Relaxed structures: amorphous Sn62Si22Mg16 oxide

A learned potential made each cell by melting and quenching, and DFT then relaxed it at 0 K.

A cell of the glass, with its volume free (Mg6O66Si8Sn22), relaxed in r2SCAN+rVV10:
102
Lattice="10.8923 0 0 0 10.8923 0 0 0 10.8923" pbc="T T T"
O 3.852 1.366 0.118
Sn 8.131 0.888 0.47
O 10.417 4.118 0.502
O 2.498 4.202 0.723
Sn 8.285 7.136 0.755
O 7.956 2.999 0.855
Sn 6.371 4.295 0.963
O 9.962 0.198 1.136
O 4.252 6.185 1.113
O 1.501 6.768 1.095
Mg 5.217 0.135 1.372
Si 2.76 5.711 1.389
O 1.161 1.649 1.5
Sn 3.019 2.371 1.602
Sn 5.508 7.623 1.87
O 4.401 9.286 1.873
O 6.746 5.91 2.038
O 7.048 0.471 2.1
O 4.989 3.206 2.059
O 9.725 7.14 2.2
O 7.476 8.38 2.233
Mg 9.506 3.715 2.329
O 1.322 9.86 2.454
Sn 0.063 0.463 2.897
O 3.985 0.872 2.866
O 2.48 5.511 3.008
Sn 0.701 6.788 3.01
O 9.499 1.9 3.334
Sn 3.063 9.752 3.366
O 2.669 3.017 3.475
O 7.949 4.159 3.514
O 10.84 4.818 3.566
O 9.435 10.188 3.706
O 5.229 7.182 3.813
Sn 8.762 8.262 3.828
Sn 7.789 0.508 3.909
O 2.339 7.834 3.869
Sn 4.792 2.724 4.021
Mg 6.613 5.557 4.093
O 1.39 0.809 4.433
O 4.825 4.65 4.54
Sn 3.613 6.323 4.544
O 10.589 7.644 4.512
O 6.628 9.867 4.464
O 6.541 2.004 4.587
Si 2.142 2.177 4.772
O 7.86 6.822 4.858
Si 0.209 4.52 5.146
O 4.041 9.597 5.06
Sn 8.219 3.178 5.188
O 1.166 3.206 5.546
O 3.564 2.1 5.603
Si 5.551 9.597 5.651
O 8.582 1.183 5.776
O 1.044 5.752 5.78
O 8.699 9.108 5.887
O 9.829 3.989 5.992
O 7.002 4.409 6.148
O 0.588 9.558 6.168
O 3.369 6.72 6.43
Sn 0.365 7.532 6.466
Sn 9.776 10.657 6.521
O 5.93 8.292 6.599
O 5.584 10.847 6.73
Sn 7.881 7.44 6.756
O 0.295 0.944 7.373
Mg 3.796 2.817 7.419
O 9.665 6.856 7.359
Mg 0.528 2.879 7.542
O 3.078 0.099 7.621
O 4.901 4.401 7.733
Si 6.525 4.614 7.697
Si 4.633 0.016 8.034
O 2.302 3.909 8.01
O 6.773 6.216 8.005
Sn 1.376 10.135 8.003
Sn 3.22 5.711 8.107
O 1.388 8.102 8.152
O 9.85 9.889 8.419
O 7.666 8.532 8.516
O 4.839 1.605 8.571
O 7.417 3.609 8.606
O 10.429 4.118 8.696
Sn 5.764 7.972 8.944
O 4.979 9.806 9.138
O 4.159 6.973 9.249
Si 8.87 9.127 9.45
O 1.38 2.238 9.637
O 1.744 5.958 9.553
O 9.39 1.699 9.947
Sn 8.925 3.761 9.94
Sn 1.062 4.18 10.04
O 1.165 10.106 10.006
Si 5.1 2.002 10.144
Mg 0.91 7.702 10.106
O 9.657 7.915 10.28
O 5.262 3.591 10.353
O 8.095 9.992 10.524
Sn 0.331 0.914 10.623
O 6.26 1.04 10.659
O 7.898 5.375 10.706
O 6.412 7.724 10.882

A cell of the glass, with its volume free (Mg5O65Si8Sn22), relaxed in r2SCAN+rVV10:
100
Lattice="10.7349 0 0 0 10.7349 0 0 0 10.7349" pbc="T T T"
O 9.092 6.829 0.002
O 1.126 0.411 0.122
Sn 6.991 7.654 0.095
Mg 3.855 4.099 0.215
O 2.607 5.845 0.168
O 8.126 9.268 0.299
O 0.062 4.676 0.457
Mg 6.883 4.631 0.578
O 9.008 1.07 0.844
O 5.55 3.158 0.882
Mg 10.194 10.22 0.925
O 2.951 8.346 1.043
O 5.588 9.531 1.031
Sn 9.745 2.888 1.159
Sn 7.315 0.07 1.348
O 6.215 6.412 1.407
Si 2.238 6.899 1.393
O 0.678 7.299 1.455
Sn 9.88 6.052 1.677
O 8.527 4.445 1.752
O 3.264 3.565 2.017
O 0.751 2.545 2.152
Sn 3.988 9.592 2.285
Sn 4.752 2.208 2.504
O 3.46 0.671 2.641
O 8.591 7.273 2.626
O 6.337 1.012 2.747
O 0.559 10.398 2.728
O 2.641 6.147 2.792
O 8.63 9.977 2.775
O 9.213 2.394 3.234
Sn 1.794 4.085 3.202
O 10.659 5.066 3.271
Mg 6.412 6.859 3.305
Si 8.853 8.592 3.53
O 5.301 8.661 3.515
O 2.424 8.663 3.665
Sn 0.157 1.372 3.784
Si 0.991 9.386 3.975
O 7.29 5.297 4.142
Sn 8.893 4.137 4.156
O 10.353 8.509 4.194
O 4.701 3.02 4.292
O 1.639 2.498 4.605
O 4.905 6.146 4.558
O 7.726 8.331 4.708
Sn 3.037 6.872 4.782
O 2.241 4.889 5.051
O 1.21 10.529 5.133
Sn 5.765 4.394 5.154
O 7.44 3.094 5.311
Sn 5.691 9.272 5.359
O 9.674 1.061 5.467
O 4.812 0.284 5.677
O 10.138 4.212 5.691
O 1.359 7.292 5.804
O 3.934 8.334 6.009
O 7.353 10.323 6.198
Sn 7.781 1.491 6.342
Sn 2.385 3.232 6.387
Sn 0.241 5.828 6.441
O 9.029 6.604 6.513
O 4.252 4.106 6.632
Sn 8.354 8.591 6.696
Sn 0.255 0.3 6.83
O 6.357 8.051 6.922
O 6.438 4.95 7.144
Si 4.734 0.885 7.183
O 10.044 9.384 7.214
O 3.387 1.757 7.421
O 0.843 2.201 7.383
O 6.074 1.793 7.531
O 1.541 4.765 7.622
O 8.872 1.684 7.98
Si 4.959 4.795 7.951
Sn 4.428 8.107 7.956
Sn 7.986 5.823 8.086
O 4.255 6.184 8.192
O 4.791 10.326 8.243
O 9.35 4.402 8.267
O 1.546 10.664 8.331
O 8.511 7.867 8.671
O 0.139 6.618 8.792
O 2.678 8.127 8.854
Si 9.073 2.951 8.963
Sn 1.469 1.694 9.341
O 4.962 3.9 9.257
Sn 1.228 5.07 9.608
Si 9.897 7.685 9.586
O 5.581 8.541 9.605
Mg 6.121 2.389 9.657
O 6.854 5.941 9.676
O 10.395 2.568 9.858
O 2.33 3.369 9.861
O 7.872 3.217 10.015
Sn 1.994 9.513 9.994
Si 5.183 10.128 10.051
O 6.302 0.569 10.23
O 0 8.924 10.161
O 3.673 10.567 10.485

A cell of the glass, with its volume free (Mg6O64Si7Sn22), relaxed in r2SCAN+rVV10:
99
Lattice="10.6517 0 0 0 10.6517 0 0 0 10.6517" pbc="T T T"
Sn 3.002 1.49 0.016
O 6.877 9.904 0.073
Mg 8.494 2.688 0.666
Si 0.004 0.684 1.037
O 9.121 8.609 1.038
O 1.028 2 1.068
O 7.436 4.428 1.071
O 4.717 5.31 1.096
O 1.864 4.894 1.422
O 1.352 7.801 1.352
O 4.572 8.436 1.372
O 9.146 1.019 1.511
Sn 5.544 3.47 1.456
O 3.161 0.132 1.606
O 3.616 2.736 1.558
O 9.635 5.57 1.734
Sn 5.277 10.349 1.716
O 6.224 1.593 2.103
Mg 5.398 6.842 2.13
O 0.615 10.315 2.182
Sn 2.729 8.903 2.251
O 7.295 6.765 2.538
Sn 0.713 6.288 2.556
Sn 1.935 3.205 2.661
O 7.114 9.937 2.775
O 8.667 3.029 2.893
Sn 8.415 8.352 2.921
Sn 8.087 4.924 3.04
Sn 7.977 1.177 3.255
O 6.077 4.272 3.388
O 2.394 7.166 3.573
O 10.157 7.643 3.55
O 4.114 9.582 3.596
Si 0.655 0.245 3.727
O 1.354 1.692 3.824
O 0.855 4.553 3.845
O 3.527 3.425 4.114
O 5.022 6.843 4.133
O 9.74 0.258 4.169
O 1.544 9.786 4.495
O 7.894 8.299 4.848
Sn 4.883 4.956 4.881
O 8.627 5.516 4.863
O 7.466 1.215 5.148
Si 2.383 6.889 5.189
Sn 3.347 9.943 5.434
O 4.032 1.176 5.491
Mg 9.744 7.585 5.521
Sn 6.108 7.867 5.501
Si 3.424 2.655 5.586
O 3.041 5.468 5.607
O 0.837 6.587 5.581
Mg 9.073 0.433 5.995
Sn 0.937 4.529 6.03
O 5.285 9.568 5.981
O 3.145 7.962 6.125
Mg 5.971 0.749 6.276
O 1.994 2.87 6.279
O 6.182 5.876 6.281
O 4.66 3.517 6.356
O 9.446 9.274 6.65
O 9.769 3.772 6.681
Sn 8.116 5.082 6.739
O 9.491 6.523 7.232
O 2.465 10.108 7.257
O 7.162 7.946 7.372
O 10.197 1.125 7.49
O 7.33 3.321 7.478
Si 8.23 9.166 7.673
O 7.378 10.56 7.662
O 1.073 5.249 7.927
O 5.306 1.518 7.976
O 0.842 8.008 8.125
Si 0.139 6.536 8.249
Sn 9.187 2.661 8.32
Sn 5.306 3.468 8.418
Sn 2.877 8.311 8.399
Sn 1.008 0.132 8.494
O 4.832 8.35 8.596
O 4.805 5.38 8.81
O 7.583 5.514 8.759
Sn 6.089 6.878 8.788
O 1.861 1.736 9.11
O 8.785 8.898 9.174
Sn 6.477 0.801 9.42
O 8.311 1.497 9.669
O 3.591 3.37 9.672
O 2.553 6.816 9.736
O 10.237 6.62 9.813
O 2.123 9.568 9.769
O 9.522 3.79 9.942
O 6.146 2.857 10.215
O 10.58 10.552 10.284
Sn 3.187 5.156 10.432
Mg 0.433 8.464 10.409
O 4.798 0.531 10.494
Sn 8.69 5.55 10.511
O 7.187 7.292 10.514
Si 7.982 8.749 10.567

A cell of the glass, with its volume free (Mg6O66Si8Sn22), relaxed in r2SCAN+rVV10:
102
Lattice="10.8245 0 0 0 10.8245 0 0 0 10.8245" pbc="T T T"
Si 0.356 4.393 0.008
Sn 1.81 7.497 0.037
O 5.531 10.467 0.013
O 6.982 3.636 0.103
O 8.336 8.594 0.146
O 8.635 0.518 0.191
O 4.916 5.31 0.412
O 0.227 8.581 0.416
O 4.007 2.333 0.534
Mg 3.253 4.205 1.037
Si 6.286 4.666 1.163
O 2.338 6.006 1.247
Sn 4.239 9.404 1.313
O 10.625 4.649 1.487
O 7.254 5.87 1.609
O 6.786 1.465 1.687
O 1.929 1.315 1.823
O 2.344 8.553 1.815
O 10.555 10.628 1.81
Sn 7.751 7.824 1.879
O 10.254 2.177 2.15
Sn 8.674 0.838 2.199
Sn 4.853 1.753 2.206
O 5.821 8.598 2.332
O 5.519 3.823 2.375
O 9.821 7.507 2.556
O 8.098 9.844 2.731
O 4.174 10.808 2.653
Si 0.643 1.149 2.753
Sn 0.462 8.951 2.804
O 2.795 4.308 3.068
Sn 2.476 6.345 3.227
Sn 10.822 3.933 3.312
O 4.363 6.3 3.92
O 7.557 7.582 3.917
O 0.741 10.736 3.905
O 8.756 1.525 4.039
O 0.891 2.273 4.105
O 4.214 2.288 4.055
O 9.121 4.596 4.15
O 0.644 5.724 4.061
O 1.88 8.074 4.123
Sn 6.716 9.573 4.148
Sn 4.482 4.298 4.275
Sn 9.504 6.758 4.477
O 5.851 0.495 4.554
Mg 6.067 6.726 4.987
O 10.308 8.554 4.965
Si 4.447 1.036 5.134
O 6.281 4.702 5.096
O 3.067 0.27 5.383
Si 8.54 1.034 5.535
O 5.539 8.75 5.469
O 8.066 10.308 5.619
Sn 1.163 0.815 5.733
Sn 8.128 4.381 5.961
O 8.349 6.358 6.034
Sn 1.318 8.146 6.047
O 7.609 2.254 6.129
O 3.763 4.341 6.162
O 9.917 0.982 6.456
O 4.709 1.796 6.561
O 2.88 7.05 6.57
Mg 9.641 9.596 6.721
O 0.904 9.926 6.782
O 5.669 6.848 6.943
O 10.822 6.954 6.918
O 1.318 2.304 7.062
O 9.787 3.965 7.108
Si 5.655 8.433 7.078
Mg 5.237 5.116 7.419
Sn 3.095 3.033 7.551
Sn 6.313 2.441 7.692
O 7.038 4.342 7.695
O 7.055 8.897 7.778
O 4.415 9.146 7.873
O 1.888 4.976 8.02
Si 2.679 6.447 8.054
Mg 10.228 2.223 8.233
Sn 10.636 5.465 8.184
O 4.763 3.506 8.542
O 5.971 0.782 8.723
O 9.51 9.257 8.684
O 3.067 1.355 8.852
O 8.005 2.21 8.947
O 4.057 6.062 8.877
O 1.979 7.644 8.897
O 8.882 6.073 9.01
Sn 8.046 7.847 9.125
Sn 4.297 10.582 9.174
Mg 8.165 4.222 9.416
O 10.183 3.766 9.676
O 0.34 0.869 9.786
O 6.403 6.917 9.832
O 0.575 5.878 10.144
Si 4.91 6.583 10.184
Sn 10.105 10.084 10.411
Sn 6.906 1.338 10.461
O 2.914 10.27 10.634
Sn 2.129 1.422 10.678
O 1.719 3.475 10.766
O 4.048 7.82 10.791

A cell of the glass, with its volume free (Mg5O65Si8Sn22), relaxed in r2SCAN+rVV10:
100
Lattice="10.9644 0 0 0 10.9644 0 0 0 10.9644" pbc="T T T"
Mg 5.911 2.973 0.029
O 7.565 7.29 0.081
O 1.967 1.59 0.253
O 7.44 1.284 0.43
O 10.06 2.642 0.415
O 4.081 2.916 0.653
O 2.768 9.557 0.752
Sn 8.2 5.609 1.033
O 4.73 0.306 1.085
Si 6.397 7.957 1.088
O 7.388 3.787 1.247
O 7.08 9.539 1.192
O 1.536 7.042 1.381
O 10.61 0.116 1.618
O 1.978 4.395 1.587
Sn 8.552 2.248 1.783
O 9.869 6.436 1.789
Sn 3.32 1.575 2.07
Si 2.316 5.868 2.124
O 6.656 6.579 2.111
O 3.893 6.068 2.325
O 5.307 8.493 2.426
Sn 5.8 10.472 2.669
O 6.621 1.356 2.886
O 1.541 1.626 2.937
Si 0.089 0.867 3.024
O 9.782 1.912 3.277
O 4.38 2.749 3.344
O 8.874 4.597 3.361
O 4.005 0.023 3.603
Sn 10.385 5.944 3.616
O 1.55 5.995 3.639
Sn 5.245 6.775 3.573
Si 5.767 2.24 4.004
O 6.97 10 4.177
O 0.142 10.756 4.197
O 6.894 3.303 4.332
Si 7.833 4.538 4.614
O 6.721 5.737 4.734
O 9.123 6.619 4.994
O 4.116 5.982 5.139
O 0.208 4.782 5.241
O 5.737 7.94 5.269
O 10.77 8.391 5.274
O 5.449 1.509 5.418
Sn 2.279 5.238 5.422
Sn 3.905 0.197 5.647
Si 6.679 9.281 5.557
O 2.934 9.328 5.807
Sn 0.851 9.987 5.837
O 8.664 4.212 5.989
Si 9.428 7.852 6.004
O 1.936 0.765 6.123
O 8.076 8.763 6.181
O 2.736 3.52 6.251
Si 10.218 4.12 6.411
O 10.699 2.547 6.518
Sn 5.813 6.249 6.529
O 5.628 10.091 6.555
O 2.014 6.448 7.003
O 7.787 0.669 7.142
O 5.747 4.346 7.071
O 10.372 10.673 7.182
O 4.056 1.198 7.48
Sn 1.7 2.237 7.453
O 9.793 7.525 7.57
Sn 3.064 8.309 7.621
O 1.16 8.927 7.645
Mg 4.395 3.179 7.684
Sn 9.457 1.401 7.822
O 10.643 4.82 7.806
Sn 5.994 0.759 7.86
O 7.326 6.227 7.871
O 4.684 7.183 7.876
O 8.717 3.12 8.508
Sn 7.106 4.328 8.661
Sn 0.917 6.141 8.684
Sn 10.378 9.252 8.657
O 2.817 3.284 8.822
O 3.515 9.811 8.815
O 0.34 1.905 8.916
O 5.98 2.493 8.949
Mg 8.455 7.074 9.238
O 8.523 9.044 9.377
O 2.6 7.155 9.53
O 6.031 10.587 9.554
O 9.406 0.448 9.673
Mg 4.753 6.54 9.749
Mg 10.1 3.828 9.768
O 10.902 7.479 9.83
O 0.91 4.724 10.082
O 5.738 4.878 10.054
O 8.703 5.198 10.056
O 0.536 9.98 10.177
Sn 7.799 10.514 10.511
Sn 4.327 9.923 10.572
Sn 0.12 0.931 10.833
Sn 2.369 3.518 10.778
O 5.193 8.081 10.881
Sn 1.507 8.329 10.91

A cell of the glass, with its volume free (Mg6O66Si8Sn22), relaxed in r2SCAN+rVV10:
102
Lattice="10.8659 0 0 0 10.8659 0 0 0 10.8659" pbc="T T T"
Si 10.265 7.14 0.413
Sn 2.312 5.824 0.622
O 0.35 10.367 0.635
O 2.501 1.957 0.665
Sn 6.235 3.665 0.744
O 5.549 8.028 0.73
O 5.566 1.784 0.791
O 7.256 5.479 0.782
O 8.219 2.937 0.941
O 4.336 4.623 0.995
O 10.718 2.215 1.067
Sn 9.867 4.09 1.143
O 0.837 7.25 1.125
O 9.004 7.806 1.143
O 7.536 10.581 1.396
Sn 3.876 0.678 1.496
O 1.031 4.474 1.529
O 2.703 9.587 1.573
Sn 7.178 7.221 1.703
Mg 8.761 1.216 1.843
O 3.138 6.548 2.28
Sn 4.162 8.297 2.332
O 5.163 10.111 2.339
Sn 1.647 2.747 2.389
Sn 0.824 10.334 2.552
O 9.474 5.132 2.767
Si 6.747 10.327 2.846
O 6.055 3.681 2.886
O 2.115 0.87 2.978
Sn 4.426 5.106 3.02
O 5.618 6.82 2.977
O 7.379 8.74 3.1
O 10.123 0.605 3.183
O 4.369 1.684 3.205
O 7.035 1.134 3.265
O 2.815 3.958 3.541
Si 5.829 2.207 3.561
O 0.674 8.824 3.854
O 0.463 2.971 4.02
O 8.641 3.001 4.163
Si 8.907 4.603 4.175
O 3.343 8.456 4.162
O 7.562 5.458 4.451
O 1.694 6.3 4.475
Si 1.909 7.884 4.582
O 6.243 10.144 4.645
Sn 9.88 1.639 4.99
Sn 1.37 4.456 5.044
O 4.877 5.085 4.975
O 8.782 10.39 5.136
O 5.806 2.221 5.247
Sn 7.483 8.545 5.173
O 9.246 7.707 5.339
O 10.03 4.97 5.352
Si 6.312 5.651 5.482
Sn 10.451 9.232 5.691
O 0.357 0.264 5.818
O 6.221 7.221 5.864
Sn 6.985 0.514 6.057
O 1.504 8.285 6.123
O 2.651 3.414 6.247
Sn 4.174 2.139 6.433
O 8.426 1.703 6.614
O 10.835 2.775 6.605
O 6.72 4.75 6.789
O 2.836 0.715 6.976
O 1.139 5.302 7.094
O 7.298 9.611 7.068
O 5.33 0.696 7.336
Sn 10.063 4.722 7.347
Sn 0.892 1.149 7.54
Mg 2.534 7.274 7.462
O 10.327 9.122 7.654
O 3.754 5.783 8.009
O 9.346 6.487 8.115
O 4.318 3.175 8.184
O 3.759 8.649 8.164
Sn 2.464 4.179 8.271
Sn 5.517 4.81 8.322
Sn 3.817 10.604 8.544
Mg 8.654 1.962 8.6
Si 9.707 8.004 8.596
Si 7.398 9.744 8.683
O 9.098 3.871 8.771
O 1.681 2.446 8.9
O 10.365 1.052 9.004
O 7.635 0.389 9.205
O 6.244 6.479 9.153
O 1.842 10.597 9.232
O 8.335 8.566 9.254
O 5.944 9.462 9.327
O 6.62 3.822 9.636
Mg 8.06 5.405 9.687
Sn 4.879 7.795 9.689
O 1.67 5.076 9.81
O 10.737 7.919 9.872
Sn 0.898 1.191 10.456
O 3.056 7.481 10.459
O 4.284 10.798 10.471
Mg 6.334 0.203 10.75
Mg 1.616 8.938 10.713
O 9.816 5.64 10.767
